Relaxed structures from a DFT study of Ru on Ta's site at the 1/2⟨111⟩ screw dislocation in Ta (Im-3m)

They can include metastable forms and reference structures, such as a clean host or a free molecule. Learned potentials proposed many of the starting structures, and made any amorphous part.

The defect in the dipole's cell (RuTa404), relaxed in PBEsol with the first 222 atoms held:
405
Lattice="20.1175 -20.9409 1.3583 20.1175 20.9409 -1.3583 0 0 8.5265" pbc="T T T"
Ta 20.804 17.443 -1.094
Ta 27.516 10.471 -0.531
Ta 23.479 8.151 -0.363
Ta 23.48 12.792 -0.355
Ta 19.458 5.823 -0.274
Ta 19.456 10.471 -0.34
Ta 19.476 1.164 -0.065
Ta 19.476 19.778 -0.01
Ta 15.485 -1.178 0.117
Ta 10.098 3.543 0.249
Ta 4.705 -1.177 0.336
Ta 30.211 5.833 0.265
Ta 11.452 -3.509 0.509
Ta 26.17 8.152 0.489
Ta 26.17 12.791 0.496
Ta 11.443 -8.153 0.598
Ta 18.118 8.146 0.607
Ta 22.138 10.472 0.596
Ta 8.746 1.156 0.714
Ta 4.737 3.485 0.741
Ta 22.137 5.828 0.661
Ta 22.138 15.115 0.682
Ta 18.129 3.491 0.756
Ta 7.401 -5.836 0.891
Ta 14.124 1.143 0.868
Ta 18.154 -1.172 1.024
Ta 32.905 5.837 1.008
Ta 18.167 -15.114 1.217
Ta 3.366 -3.504 1.169
Ta 7.351 -1.213 1.179
Ta 18.167 -10.471 1.303
Ta 14.141 -3.52 1.258
Ta 28.863 8.154 1.301
Ta 14.135 -12.79 1.402
Ta 14.135 -8.151 1.41
Ta 3.385 1.16 1.489
Ta 12.771 3.489 1.484
Ta 24.823 5.833 1.543
Ta 24.824 10.471 1.48
Ta 10.094 -10.47 1.628
Ta 10.095 -5.832 1.634
Ta 10.096 -1.192 1.639
Ta 16.785 5.818 1.579
Ta 20.797 8.15 1.568
Ta 20.796 12.794 1.581
Ta 24.825 15.109 1.56
Ta 20.803 3.499 1.711
Ta 20.804 17.443 1.748
Ta 16.803 1.158 1.829
Ta 20.829 -19.777 1.908
Ta 7.421 3.49 1.853
Ta 6.049 -3.521 2.023
Ta 16.822 -17.436 2.087
Ta 20.845 -15.119 2.147
Ta 16.823 -3.507 2.117
Ta 12.84 -1.213 2.105
Ta 31.56 8.154 2.078
Ta 16.825 -12.791 2.253
Ta 16.826 -8.151 2.261
Ta 2.035 -1.172 2.281
Ta 27.516 10.471 2.311
Ta 12.789 -10.47 2.43
Ta 12.789 -5.837 2.379
Ta 6.066 1.143 2.444
Ta 27.517 5.838 2.362
Ta 38.271 1.172 2.46
Ta 23.479 8.151 2.48
Ta 19.456 10.471 2.502
Ta 23.48 12.792 2.488
Ta 11.444 1.152 2.59
Ta 15.453 3.483 2.594
Ta 19.458 5.823 2.568
Ta 8.746 -8.153 2.663
Ta 8.739 -3.509 2.764
Ta 19.476 1.164 2.777
Ta 19.476 19.778 2.833
Ta 19.501 -17.442 2.993
Ta 15.485 -1.178 2.959
Ta 10.098 3.543 3.091
Ta 30.211 5.833 3.107
Ta 15.48 -15.108 3.181
Ta 19.509 -12.793 3.16
Ta 15.482 -5.833 3.197
Ta 4.705 -1.177 3.178
Ta 15.481 -10.47 3.261
Ta 26.17 8.152 3.331
Ta 26.17 12.791 3.339
Ta 11.443 -8.153 3.44
Ta 11.452 -3.509 3.352
Ta 18.118 8.146 3.449
Ta 22.138 10.472 3.438
Ta 22.137 5.828 3.503
Ta 22.138 15.115 3.524
Ta 8.746 1.156 3.556
Ta 4.737 3.485 3.583
Ta 18.129 3.491 3.598
Ta 7.401 -5.836 3.733
Ta 14.124 1.143 3.71
Ta 32.905 5.837 3.85
Ta 22.175 -17.45 3.944
Ta 18.154 -1.172 3.866
Ta 3.366 -3.504 4.011
Ta 7.351 -1.213 4.021
Ta 18.167 -15.114 4.059
Ta 18.167 -10.471 4.145
Ta 14.141 -3.52 4.1
Ta 28.863 8.154 4.143
Ta 14.135 -12.79 4.245
Ta 14.135 -8.151 4.252
Ta 3.385 1.16 4.331
Ta 12.771 3.489 4.326
Ta 24.824 10.471 4.322
Ta 16.785 5.818 4.422
Ta 24.823 5.833 4.386
Ta 20.797 8.15 4.41
Ta 20.796 12.794 4.423
Ta 24.825 15.109 4.402
Ta 10.094 -10.47 4.47
Ta 10.095 -5.832 4.476
Ta 10.096 -1.192 4.481
Ta 20.803 3.499 4.553
Ta 20.804 17.443 4.59
Ta 16.803 1.158 4.671
Ta 7.421 3.49 4.695
Ta 20.829 -19.777 4.751
Ta 16.822 -17.436 4.93
Ta 6.049 -3.521 4.865
Ta 12.84 -1.213 4.947
Ta 31.56 8.154 4.92
Ta 20.845 -15.119 4.989
Ta 16.823 -3.507 4.959
Ta 16.824 -12.791 5.095
Ta 16.826 -8.151 5.103
Ta 2.035 -1.172 5.123
Ta 12.789 -5.837 5.221
Ta 27.517 5.837 5.204
Ta 27.516 10.471 5.153
Ta 12.789 -10.47 5.272
Ta 6.066 1.143 5.286
Ta 38.271 1.172 5.302
Ta 23.479 8.151 5.322
Ta 19.456 10.471 5.344
Ta 23.48 12.792 5.33
Ta 11.444 1.152 5.432
Ta 15.453 3.483 5.436
Ta 19.458 5.823 5.41
Ta 8.746 -8.153 5.505
Ta 8.739 -3.509 5.606
Ta 19.476 1.164 5.619
Ta 19.476 19.778 5.675
Ta 19.501 -17.442 5.835
Ta 15.485 -1.178 5.801
Ta 10.098 3.543 5.934
Ta 30.211 5.833 5.949
Ta 15.48 -15.108 6.023
Ta 19.509 -12.793 6.002
Ta 15.482 -5.833 6.039
Ta 4.705 -1.177 6.02
Ta 15.481 -10.47 6.103
Ta 11.452 -3.509 6.194
Ta 26.17 8.152 6.173
Ta 26.17 12.791 6.181
Ta 11.443 -8.153 6.282
Ta 22.137 5.828 6.345
Ta 18.118 8.146 6.291
Ta 22.138 10.472 6.28
Ta 8.746 1.156 6.398
Ta 4.736 3.485 6.425
Ta 18.129 3.491 6.441
Ta 22.138 15.115 6.365
Ta 7.401 -5.836 6.575
Ta 14.124 1.143 6.553
Ta 18.154 -1.172 6.708
Ta 32.905 5.837 6.692
Ta 22.175 -17.45 6.786
Ta 18.167 -15.114 6.901
Ta 3.366 -3.504 6.854
Ta 14.141 -3.52 6.942
Ta 7.351 -1.213 6.863
Ta 18.167 -10.471 6.987
Ta 28.863 8.154 6.985
Ta 14.135 -12.79 7.087
Ta 14.135 -8.151 7.094
Ta 3.385 1.16 7.173
Ta 12.771 3.489 7.168
Ta 24.823 5.833 7.227
Ta 24.824 10.471 7.163
Ta 24.825 15.109 7.244
Ta 10.094 -10.47 7.313
Ta 10.095 -5.832 7.318
Ta 10.096 -1.192 7.323
Ta 16.785 5.818 7.263
Ta 20.797 8.15 7.252
Ta 20.796 12.794 7.264
Ta 20.803 3.499 7.395
Ta 16.803 1.158 7.513
Ta 7.421 3.49 7.536
Ta 20.829 -19.777 7.593
Ta 6.049 -3.521 7.707
Ta 16.822 -17.436 7.772
Ta 20.845 -15.119 7.831
Ta 16.823 -3.507 7.802
Ta 12.839 -1.213 7.789
Ta 31.56 8.154 7.762
Ta 16.824 -12.791 7.938
Ta 16.826 -8.151 7.946
Ta 2.035 -1.172 7.965
Ta 27.517 5.838 8.046
Ta 12.789 -10.47 8.114
Ta 12.789 -5.837 8.063
Ta 6.066 1.143 8.128
Ta 38.271 1.173 8.144
Ta 8.746 -8.153 8.347
Ta 11.444 1.152 8.274
Ta 15.453 3.483 8.277
Ta 8.739 -3.509 8.448
Ta 19.501 -17.442 8.678
Ta 19.508 -12.793 8.845
Ta 15.48 -15.108 8.865
Ta 15.481 -10.47 8.946
Ta 15.482 -5.833 8.882
Ta 22.175 -17.45 9.629
Ta 11.425 10.481 -0.601
Ta 15.442 8.146 -0.407
Ta 15.438 12.801 -0.395
Ta 23.483 3.506 -0.219
Ta 19.458 15.12 -0.25
Ta 34.255 3.52 -0.125
Ta 6.076 5.819 -0.019
Ta 30.207 1.186 0.266
Ta 10.093 8.155 0.266
Ta 27.557 -3.557 0.414
Ta 36.917 -1.16 0.406
Ta 14.114 5.817 0.53
Ta 14.098 10.475 0.477
Ta 26.166 3.516 0.639
Ta 18.117 12.797 0.619
Ta 32.953 1.211 0.722
Ta 31.52 -5.829 0.776
Ta 18.129 17.451 0.793
Ta 22.156 1.17 0.877
Ta 26.194 -1.163 1.037
Ta 22.183 -3.492 1.148
Ta 8.749 5.829 1.103
Ta 18.171 -5.827 1.239
Ta 35.564 -3.486 1.151
Ta 31.554 -1.169 1.164
Ta 22.19 -12.794 1.278
Ta 22.194 -8.142 1.296
Ta 26.209 -10.455 1.417
Ta 26.177 -5.817 1.39
Ta 28.853 3.507 1.389
Ta 12.77 8.146 1.369
Ta 12.765 12.804 1.378
Ta 16.777 10.474 1.512
Ta 30.218 -8.153 1.647
Ta 35.599 1.176 1.561
Ta 16.781 15.126 1.602
Ta 30.21 -3.532 1.666
Ta 24.826 1.173 1.781
Ta 34.218 -5.814 1.905
Ta 20.832 -1.165 1.965
Ta 31.565 3.507 1.977
Ta 20.852 -10.469 2.238
Ta 20.847 -5.821 2.179
Ta 24.865 -3.486 2.152
Ta 28.858 -1.169 2.187
Ta 11.43 10.473 2.248
Ta 24.867 -12.793 2.29
Ta 24.872 -8.139 2.308
Ta 34.233 -1.147 2.288
Ta 11.441 5.825 2.25
Ta 28.861 -5.825 2.447
Ta 15.443 8.144 2.435
Ta 15.44 12.8 2.445
Ta 28.872 -10.457 2.5
Ta 27.466 1.211 2.633
Ta 23.483 3.506 2.623
Ta 19.458 15.12 2.592
Ta 34.255 3.52 2.718
Ta 6.076 5.816 2.824
Ta 32.88 -3.496 2.883
Ta 23.507 -1.159 2.914
Ta 19.503 -3.498 3.032
Ta 23.521 -15.122 3.133
Ta 30.207 1.193 3.109
Ta 10.094 8.149 3.108
Ta 23.529 -10.468 3.226
Ta 19.51 -8.149 3.174
Ta 23.519 -5.817 3.176
Ta 36.918 -1.16 3.248
Ta 27.54 -3.506 3.258
Ta 14.102 10.473 3.321
Ta 27.535 -12.792 3.36
Ta 27.541 -8.129 3.371
Ta 14.114 5.817 3.373
Ta 26.166 3.521 3.481
Ta 18.117 12.797 3.461
Ta 31.543 -5.823 3.63
Ta 32.954 1.213 3.565
Ta 18.129 17.452 3.636
Ta 22.152 1.173 3.719
Ta 26.186 -1.147 3.879
Ta 8.749 5.829 3.947
Ta 22.18 -3.489 3.991
Ta 35.567 -3.483 3.993
Ta 31.551 -1.165 4.011
Ta 22.188 -12.795 4.121
Ta 22.191 -8.144 4.14
Ta 18.171 -5.827 4.082
Ta 26.205 -5.815 4.223
Ta 28.855 3.51 4.232
Ta 12.768 8.15 4.21
Ta 12.762 12.801 4.224
Ta 26.202 -10.467 4.261
Ta 35.601 1.178 4.404
Ta 16.777 10.472 4.355
Ta 16.785 15.126 4.443
Ta 30.205 -8.13 4.485
Ta 30.198 -3.553 4.504
Ta 24.822 1.178 4.621
Ta 34.232 -5.813 4.747
Ta 20.833 -1.165 4.809
Ta 31.567 3.507 4.821
Ta 20.853 -5.821 5.02
Ta 24.857 -3.489 4.995
Ta 28.864 -1.165 5.03
Ta 24.864 -12.798 5.13
Ta 20.852 -10.468 5.082
Ta 34.233 -1.147 5.131
Ta 11.44 5.828 5.093
Ta 11.423 10.487 5.091
Ta 24.868 -8.135 5.151
Ta 28.878 -10.457 5.343
Ta 15.441 8.145 5.278
Ta 15.438 12.802 5.289
Ta 28.867 -5.829 5.375
Ta 19.458 15.12 5.434
Ta 27.466 1.21 5.475
Ta 23.484 3.505 5.466
Ta 34.255 3.518 5.561
Ta 32.874 -3.494 5.725
Ta 6.077 5.819 5.666
Ta 23.51 -1.161 5.757
Ta 19.505 -3.499 5.875
Ta 23.521 -15.122 5.976
Ta 19.511 -8.148 6.017
Ta 23.535 -5.817 6.017
Ta 30.207 1.188 5.952
Ta 10.093 8.156 5.95
Ta 23.534 -10.467 6.07
Ta 27.529 -3.485 6.094
Ta 36.918 -1.16 6.091
Ta 27.536 -12.787 6.203
Ta 27.53 -8.152 6.208
Ta 14.113 5.816 6.214
Ta 14.099 10.475 6.16
Ta 26.167 3.518 6.324
Ta 18.115 12.797 6.303
Ta 32.949 1.205 6.407
Ta 31.568 -5.828 6.463
Ta 18.127 17.451 6.479
Ta 22.154 1.17 6.562
Ta 26.192 -1.152 6.726
Ta 22.184 -3.492 6.832
Ta 35.563 -3.485 6.835
Ta 31.543 -1.18 6.849
Ta 8.749 5.83 6.788
Ta 18.17 -5.827 6.924
Ta 22.19 -12.793 6.963
Ta 22.193 -8.143 6.979
Ta 26.206 -10.46 7.111
Ta 26.236 -5.819 7.08
Ta 28.853 3.505 7.075
Ta 12.769 8.15 7.053
Ta 12.758 12.806 7.064
Ta 35.598 1.176 7.246
Ta 16.776 10.472 7.196
Ta 30.188 -8.091 7.334
Ta 16.78 15.125 7.286
Ta 30.19 -3.608 7.356
Ta 24.826 1.173 7.466
Ta 34.222 -5.814 7.595
Ta 20.834 -1.165 7.651
Ta 31.565 3.505 7.662
Ta 24.872 -3.497 7.838
Ta 20.852 -10.469 7.924
Ta 20.852 -5.822 7.863
Ta 28.874 -1.196 7.879
Ta 11.439 5.829 7.934
Ta 24.866 -12.793 7.973
Ta 24.876 -8.133 7.994
Ta 34.231 -1.148 7.971
Ta 28.875 -10.444 8.185
Ru 28.864 -5.832 8.175
Ta 27.471 1.198 8.319
Ta 32.87 -3.502 8.567
Ta 23.512 -1.163 8.6
Ta 19.506 -3.498 8.716
Ta 23.521 -15.123 8.818
Ta 23.531 -10.467 8.913
Ta 19.512 -8.149 8.859
Ta 23.528 -5.817 8.853
Ta 27.536 -12.786 9.045
Ta 27.557 -8.091 9.048

The defect in the dipole's cell (RuTa404), relaxed in PBEsol with the first 222 atoms held:
405
Lattice="20.1175 -20.9409 1.3583 20.1175 20.9409 -1.3583 0 0 8.5265" pbc="T T T"
Ta 20.804 17.443 -1.094
Ta 27.516 10.471 -0.531
Ta 15.443 8.143 -0.408
Ta 23.479 8.151 -0.363
Ta 15.443 12.799 -0.393
Ta 23.48 12.792 -0.355
Ta 19.456 10.471 -0.34
Ta 19.46 15.12 -0.248
Ta 34.257 3.521 -0.124
Ta 6.075 5.815 -0.018
Ta 19.476 19.778 -0.01
Ta 10.098 3.543 0.249
Ta 4.705 -1.177 0.336
Ta 36.921 -1.159 0.41
Ta 11.452 -3.509 0.509
Ta 14.115 5.815 0.529
Ta 26.17 8.152 0.489
Ta 14.104 10.471 0.475
Ta 26.17 12.791 0.496
Ta 11.443 -8.153 0.598
Ta 18.118 8.146 0.607
Ta 22.138 10.472 0.596
Ta 18.118 12.797 0.62
Ta 8.746 1.156 0.714
Ta 4.737 3.485 0.741
Ta 22.138 15.115 0.682
Ta 18.13 17.451 0.797
Ta 7.401 -5.836 0.891
Ta 14.124 1.143 0.868
Ta 32.905 5.837 1.008
Ta 8.749 5.826 1.104
Ta 18.167 -15.114 1.217
Ta 3.366 -3.504 1.169
Ta 7.351 -1.213 1.179
Ta 28.863 8.154 1.301
Ta 14.135 -12.79 1.402
Ta 14.135 -8.151 1.41
Ta 12.771 8.145 1.365
Ta 3.385 1.16 1.489
Ta 12.771 3.489 1.484
Ta 16.779 10.472 1.513
Ta 24.824 10.471 1.48
Ta 10.094 -10.47 1.628
Ta 10.095 -5.832 1.634
Ta 10.096 -1.192 1.639
Ta 35.601 1.178 1.563
Ta 16.785 5.818 1.579
Ta 20.797 8.15 1.568
Ta 20.796 12.794 1.581
Ta 16.786 15.125 1.607
Ta 24.825 15.109 1.56
Ta 20.804 17.443 1.748
Ta 20.829 -19.777 1.908
Ta 7.421 3.49 1.853
Ta 6.049 -3.521 2.023
Ta 16.822 -17.436 2.087
Ta 20.845 -15.119 2.147
Ta 12.84 -1.213 2.105
Ta 31.56 8.154 2.078
Ta 11.442 5.825 2.249
Ta 16.825 -12.791 2.253
Ta 2.035 -1.172 2.281
Ta 27.516 10.471 2.311
Ta 12.789 -10.47 2.43
Ta 12.789 -5.837 2.379
Ta 6.066 1.143 2.444
Ta 15.443 8.143 2.435
Ta 15.443 12.799 2.449
Ta 38.271 1.172 2.46
Ta 23.479 8.151 2.48
Ta 19.456 10.471 2.502
Ta 23.48 12.792 2.488
Ta 11.444 1.152 2.59
Ta 15.453 3.483 2.594
Ta 19.46 15.12 2.594
Ta 8.746 -8.153 2.663
Ta 34.257 3.521 2.718
Ta 8.739 -3.509 2.764
Ta 6.075 5.815 2.825
Ta 19.476 19.778 2.833
Ta 19.501 -17.442 2.993
Ta 23.519 -15.124 3.134
Ta 10.098 3.543 3.091
Ta 15.48 -15.108 3.181
Ta 4.705 -1.177 3.178
Ta 15.481 -10.47 3.261
Ta 36.921 -1.159 3.252
Ta 26.17 8.152 3.331
Ta 14.104 10.471 3.317
Ta 26.17 12.791 3.339
Ta 11.443 -8.153 3.44
Ta 11.452 -3.509 3.352
Ta 14.115 5.815 3.371
Ta 18.118 8.146 3.449
Ta 22.138 10.472 3.438
Ta 18.118 12.796 3.462
Ta 22.138 15.115 3.524
Ta 8.746 1.156 3.556
Ta 4.737 3.485 3.583
Ta 18.13 17.451 3.639
Ta 7.401 -5.836 3.733
Ta 14.124 1.143 3.71
Ta 32.905 5.837 3.85
Ta 22.175 -17.45 3.944
Ta 8.749 5.826 3.946
Ta 3.366 -3.504 4.011
Ta 7.351 -1.213 4.021
Ta 18.167 -15.114 4.059
Ta 28.863 8.154 4.143
Ta 14.135 -12.79 4.245
Ta 12.771 8.145 4.207
Ta 14.135 -8.151 4.252
Ta 3.385 1.16 4.331
Ta 12.771 3.489 4.326
Ta 24.824 10.471 4.322
Ta 35.601 1.178 4.405
Ta 16.785 5.818 4.422
Ta 20.797 8.15 4.41
Ta 16.779 10.472 4.355
Ta 20.796 12.794 4.423
Ta 16.786 15.125 4.449
Ta 24.825 15.109 4.402
Ta 10.094 -10.47 4.47
Ta 10.095 -5.832 4.476
Ta 10.096 -1.192 4.481
Ta 20.804 17.443 4.59
Ta 7.421 3.49 4.695
Ta 20.829 -19.777 4.751
Ta 16.822 -17.436 4.93
Ta 6.049 -3.521 4.865
Ta 12.84 -1.213 4.947
Ta 31.56 8.154 4.92
Ta 20.845 -15.119 4.989
Ta 16.824 -12.791 5.095
Ta 2.035 -1.172 5.123
Ta 11.441 5.825 5.091
Ta 12.789 -5.837 5.221
Ta 27.516 10.471 5.153
Ta 12.789 -10.47 5.272
Ta 6.066 1.143 5.286
Ta 38.271 1.172 5.302
Ta 15.443 8.143 5.277
Ta 23.479 8.151 5.322
Ta 19.456 10.471 5.344
Ta 15.443 12.799 5.292
Ta 23.48 12.792 5.33
Ta 11.444 1.152 5.432
Ta 15.453 3.483 5.436
Ta 19.46 15.12 5.436
Ta 8.746 -8.153 5.505
Ta 8.739 -3.509 5.606
Ta 34.257 3.521 5.56
Ta 6.075 5.815 5.667
Ta 19.476 19.778 5.675
Ta 19.501 -17.442 5.835
Ta 10.098 3.543 5.934
Ta 15.48 -15.108 6.023
Ta 23.519 -15.124 5.976
Ta 4.705 -1.177 6.02
Ta 15.481 -10.47 6.103
Ta 36.921 -1.159 6.094
Ta 11.452 -3.509 6.194
Ta 14.115 5.815 6.213
Ta 26.17 8.152 6.173
Ta 14.104 10.471 6.159
Ta 26.17 12.791 6.181
Ta 11.443 -8.153 6.282
Ta 18.118 8.146 6.291
Ta 22.138 10.472 6.28
Ta 18.118 12.796 6.304
Ta 8.746 1.156 6.398
Ta 4.736 3.485 6.425
Ta 22.138 15.115 6.365
Ta 18.13 17.451 6.481
Ta 7.401 -5.836 6.575
Ta 14.124 1.143 6.553
Ta 32.905 5.837 6.692
Ta 22.175 -17.45 6.786
Ta 8.749 5.826 6.788
Ta 18.167 -15.114 6.901
Ta 3.366 -3.504 6.854
Ta 7.351 -1.213 6.863
Ta 12.771 8.145 7.049
Ta 28.863 8.154 6.985
Ta 14.135 -12.79 7.087
Ta 14.135 -8.151 7.094
Ta 3.385 1.16 7.173
Ta 35.601 1.178 7.247
Ta 12.771 3.489 7.168
Ta 16.779 10.472 7.197
Ta 24.824 10.471 7.163
Ta 24.825 15.109 7.244
Ta 10.094 -10.47 7.313
Ta 10.095 -5.832 7.318
Ta 10.096 -1.192 7.323
Ta 16.785 5.818 7.263
Ta 20.797 8.15 7.252
Ta 20.796 12.794 7.264
Ta 16.786 15.125 7.291
Ta 7.421 3.49 7.536
Ta 20.829 -19.777 7.593
Ta 6.049 -3.521 7.707
Ta 16.822 -17.436 7.772
Ta 20.845 -15.119 7.831
Ta 12.839 -1.213 7.789
Ta 31.56 8.154 7.762
Ta 16.824 -12.791 7.938
Ta 11.442 5.825 7.933
Ta 2.035 -1.172 7.965
Ta 12.789 -10.47 8.114
Ta 12.789 -5.837 8.063
Ta 6.066 1.143 8.128
Ta 38.271 1.173 8.144
Ta 8.746 -8.153 8.347
Ta 11.444 1.152 8.274
Ta 15.453 3.483 8.277
Ta 8.739 -3.509 8.448
Ta 19.501 -17.442 8.678
Ta 23.519 -15.124 8.819
Ta 15.48 -15.108 8.865
Ta 15.481 -10.47 8.946
Ta 22.175 -17.45 9.629
Ta 11.428 10.474 -0.602
Ta 19.46 5.821 -0.274
Ta 23.484 3.497 -0.215
Ta 19.485 1.158 -0.064
Ta 15.489 -1.179 0.119
Ta 30.206 1.191 0.259
Ta 30.209 5.832 0.266
Ta 10.093 8.148 0.263
Ta 27.482 -3.485 0.386
Ta 27.528 -8.133 0.53
Ta 26.164 3.511 0.647
Ta 32.952 1.213 0.72
Ta 22.139 5.824 0.661
Ta 31.549 -5.823 0.788
Ta 18.133 3.488 0.756
Ta 22.16 1.155 0.872
Ta 18.162 -1.175 1.028
Ta 26.186 -1.137 1.05
Ta 18.174 -5.823 1.242
Ta 22.164 -3.491 1.166
Ta 35.568 -3.484 1.157
Ta 31.555 -1.158 1.181
Ta 22.188 -12.793 1.277
Ta 18.17 -10.47 1.302
Ta 22.196 -8.129 1.281
Ta 14.143 -3.52 1.26
Ta 26.2 -10.461 1.424
Ta 26.195 -5.824 1.378
Ta 28.853 3.51 1.395
Ta 12.768 12.799 1.377
Ta 24.823 5.83 1.545
Ta 30.204 -8.141 1.633
Ta 30.192 -3.542 1.628
Ta 20.807 3.493 1.711
Ta 16.807 1.156 1.829
Ta 24.819 1.164 1.787
Ta 34.229 -5.814 1.912
Ta 20.842 -1.168 1.968
Ta 31.566 3.508 1.978
Ta 16.824 -3.506 2.123
Ta 24.848 -3.482 2.107
Ta 28.852 -1.157 2.147
Ta 20.853 -10.465 2.236
Ta 20.855 -5.818 2.174
Ta 11.431 10.471 2.24
Ta 24.863 -12.795 2.29
Ta 16.829 -8.149 2.261
Ta 24.858 -8.133 2.303
Ta 34.238 -1.142 2.295
Ta 27.516 5.836 2.366
Ta 28.875 -10.47 2.503
Ta 28.857 -5.82 2.486
Ta 23.483 3.502 2.625
Ta 19.46 5.82 2.567
Ta 27.467 1.214 2.658
Ta 19.479 1.162 2.777
Ta 32.88 -3.49 2.882
Ta 23.513 -1.171 2.911
Ta 19.503 -3.499 3.043
Ta 15.486 -1.178 2.962
Ta 30.208 1.19 3.101
Ta 30.21 5.833 3.109
Ta 10.093 8.148 3.106
Ta 19.511 -12.79 3.159
Ta 23.527 -10.467 3.223
Ta 19.51 -8.146 3.169
Ta 15.483 -5.833 3.199
Ta 23.527 -5.804 3.151
Ta 27.519 -3.486 3.24
Ta 27.534 -12.795 3.362
Ta 27.532 -8.142 3.378
Ta 26.163 3.517 3.49
Ta 22.138 5.827 3.504
Ta 31.553 -5.826 3.63
Ta 32.953 1.213 3.562
Ta 18.13 3.49 3.598
Ta 22.152 1.17 3.717
Ta 18.157 -1.173 3.872
Ta 26.176 -1.157 3.888
Ta 22.192 -3.49 3.997
Ta 35.569 -3.485 3.998
Ta 31.556 -1.157 4.024
Ta 22.189 -12.795 4.12
Ta 18.168 -10.47 4.145
Ta 22.187 -8.144 4.124
Ta 18.171 -5.826 4.086
Ta 14.143 -3.52 4.102
Ta 26.185 -5.798 4.214
Ta 28.852 3.505 4.238
Ta 12.768 12.799 4.22
Ta 26.201 -10.466 4.267
Ta 24.824 5.83 4.388
Ta 30.207 -8.142 4.478
Ta 30.211 -3.543 4.47
Ta 24.822 1.171 4.63
Ta 20.804 3.499 4.55
Ta 16.807 1.156 4.673
Ta 34.23 -5.815 4.755
Ta 20.836 -1.171 4.811
Ta 31.566 3.507 4.82
Ta 20.853 -5.815 5.016
Ta 16.83 -3.507 4.965
Ta 24.852 -3.486 5.03
Ta 28.852 -1.157 4.991
Ta 24.863 -12.795 5.134
Ta 20.85 -10.47 5.077
Ta 16.828 -8.148 5.105
Ta 24.865 -8.13 5.146
Ta 34.239 -1.143 5.138
Ta 11.427 10.473 5.082
Ta 27.517 5.835 5.209
Ta 28.872 -10.464 5.342
Ta 28.851 -5.818 5.33
Ta 19.461 5.82 5.41
Ta 27.459 1.199 5.5
Ta 23.483 3.499 5.469
Ta 19.484 1.159 5.62
Ta 32.885 -3.491 5.724
Ta 23.496 -1.148 5.746
Ta 15.488 -1.179 5.804
Ta 19.522 -3.499 5.886
Ta 30.206 1.19 5.945
Ta 10.093 8.148 5.947
Ta 19.51 -12.791 6.001
Ta 19.515 -8.146 6.013
Ta 15.485 -5.831 6.042
Ta 23.512 -5.829 5.983
Ta 30.21 5.832 5.95
Ta 23.528 -10.462 6.067
Ta 27.541 -3.486 6.078
Ta 27.534 -12.793 6.205
Ta 27.524 -8.127 6.223
Ta 26.164 3.512 6.331
Ta 22.14 5.824 6.346
Ta 32.953 1.212 6.404
Ta 18.132 3.487 6.441
Ta 31.549 -5.822 6.473
Ta 22.158 1.161 6.565
Ta 18.163 -1.176 6.714
Ta 26.161 -1.188 6.741
Ta 35.568 -3.485 6.841
Ta 18.174 -5.825 6.925
Ta 14.142 -3.52 6.944
Ta 22.232 -3.498 6.851
Ta 31.555 -1.159 6.866
Ta 22.19 -12.792 6.962
Ta 18.169 -10.469 6.987
Ta 22.192 -8.137 6.974
Ta 26.2 -10.46 7.108
Ta 26.157 -5.752 7.058
Ta 28.85 3.505 7.08
Ta 12.767 12.799 7.061
Ta 24.823 5.828 7.23
Ta 30.204 -8.139 7.317
Ta 30.196 -3.54 7.32
Ta 20.808 3.493 7.395
Ta 16.808 1.155 7.515
Ta 24.826 1.152 7.473
Ta 34.227 -5.815 7.597
Ta 20.852 -1.178 7.654
Ta 31.565 3.507 7.663
Ta 16.829 -3.507 7.807
Ru 24.842 -3.49 7.832
Ta 28.844 -1.162 7.833
Ta 20.852 -10.465 7.92
Ta 16.829 -8.148 7.946
Ta 20.861 -5.814 7.859
Ta 24.863 -12.794 7.975
Ta 24.861 -8.117 7.987
Ta 34.237 -1.143 7.98
Ta 27.514 5.834 8.05
Ta 28.872 -10.464 8.185
Ta 28.843 -5.807 8.169
Ta 27.463 1.201 8.335
Ta 32.878 -3.491 8.566
Ta 23.54 -1.219 8.593
Ta 19.513 -3.499 8.719
Ta 19.51 -12.792 8.844
Ta 23.54 -5.769 8.825
Ta 23.528 -10.462 8.909
Ta 19.513 -8.145 8.856
Ta 15.485 -5.832 8.884
Ta 27.533 -12.793 9.046
